Relaxed point defects in LuInZr2N2 (P63/mmc)

Each is one defect in a periodic cell, named by the atoms that it adds and removes. Nearby atoms may have rearranged, and its site needn't be the most stable one. Unless it was free, the lattice is the bulk crystal's, which may come from another functional.

One N vacancy (In18Lu18N35Zr36), relaxed in r2SCAN:
107
Lattice="-9.9502 0 0 4.9751 -8.6171 0 0 0 20.2072" pbc="T T T"
Lu -3.317 -5.745 0.001
Lu 0 -5.744 0.004
Lu 3.317 -5.745 0.001
Lu -4.975 -2.873 0.002
Lu -1.658 -2.872 0.004
Lu 1.658 -2.872 0.004
Lu -6.634 0 0.002
Lu -3.316 0 0.002
Lu 0 0.001 0.001
N -3.317 -7.659 1.4
N 0 -7.657 1.398
N 3.317 -7.659 1.4
N -4.975 -4.788 1.4
N -1.659 -4.788 1.401
N 1.659 -4.788 1.401
N -6.635 -1.916 1.398
N -3.315 -1.916 1.398
N 0 -1.914 1.401
Zr -4.975 -6.702 2.585
Zr -1.658 -6.704 2.586
Zr 1.658 -6.704 2.586
Zr -6.632 -3.829 2.586
Zr -3.318 -3.829 2.586
Zr 0 -3.83 2.583
Zr -8.29 -0.957 2.586
Zr -4.975 -0.957 2.582
Zr -1.66 -0.957 2.586
In 0 -5.743 5.047
In -4.975 -2.864 5.044
In -1.657 -2.873 5.047
In 1.657 -2.873 5.047
In -6.626 -0.004 5.044
In -3.324 -0.004 5.044
In -4.975 -8.614 5.05
In -6.63 -5.747 5.05
In -3.32 -5.747 5.05
Zr -4.975 -6.702 7.53
Zr -1.648 -6.711 7.502
Zr 1.648 -6.711 7.502
Zr -6.631 -3.816 7.502
Zr -3.319 -3.816 7.502
Zr 0 -3.83 7.515
Zr -8.279 -0.962 7.502
Zr -4.975 -0.957 7.527
Zr -1.671 -0.962 7.502
N -3.321 -7.657 8.71
N 0 -7.66 8.702
N 3.321 -7.657 8.71
N -4.975 -4.793 8.71
N -1.667 -4.793 8.712
N 1.667 -4.793 8.712
N -6.633 -1.915 8.702
N -3.317 -1.915 8.702
N 0 -1.904 8.712
Lu -1.664 -8.614 10.101
Lu 1.664 -8.614 10.101
Lu -3.276 -5.721 10.058
Lu 0 -5.747 10.099
Lu 3.276 -5.721 10.058
Lu -8.29 -2.871 10.099
Lu -4.975 -2.879 10.101
Lu -1.661 -2.871 10.099
Lu 0 -0.047 10.058
N -1.65 -6.693 11.502
N 1.65 -6.693 11.502
N -6.646 -3.827 11.502
N -3.304 -3.827 11.502
N 0 -3.83 11.512
N -8.296 -0.969 11.502
N -4.975 -0.957 11.501
N -1.654 -0.969 11.502
Zr -3.262 -7.691 12.727
Zr 0 -7.683 12.697
Zr 3.262 -7.691 12.727
Zr -1.685 -4.803 12.669
Zr 1.685 -4.803 12.669
Zr -4.975 -4.724 12.727
Zr -6.613 -1.903 12.697
Zr -3.337 -1.903 12.697
Zr 0 -1.884 12.669
In -1.662 -8.615 15.17
In 1.662 -8.615 15.17
In -3.314 -5.743 15.165
In 0 -5.743 15.152
In 3.314 -5.743 15.165
In -4.975 -2.876 15.17
In -1.657 -2.873 15.152
In 1.657 -2.873 15.152
In 0 -0.004 15.165
Zr -3.318 -7.659 17.62
Zr 0 -7.654 17.628
Zr 3.318 -7.659 17.62
Zr -4.975 -4.789 17.62
Zr -1.657 -4.787 17.629
Zr 1.657 -4.787 17.629
Zr -6.639 -1.918 17.628
Zr -3.312 -1.918 17.628
Zr 0 -1.916 17.629
N -4.975 -6.702 18.809
N -1.658 -6.703 18.811
N 1.658 -6.703 18.811
N -6.633 -3.829 18.811
N -3.318 -3.829 18.811
N 0 -3.83 18.811
N -8.291 -0.957 18.811
N -4.975 -0.957 18.803
N -1.659 -0.957 18.811
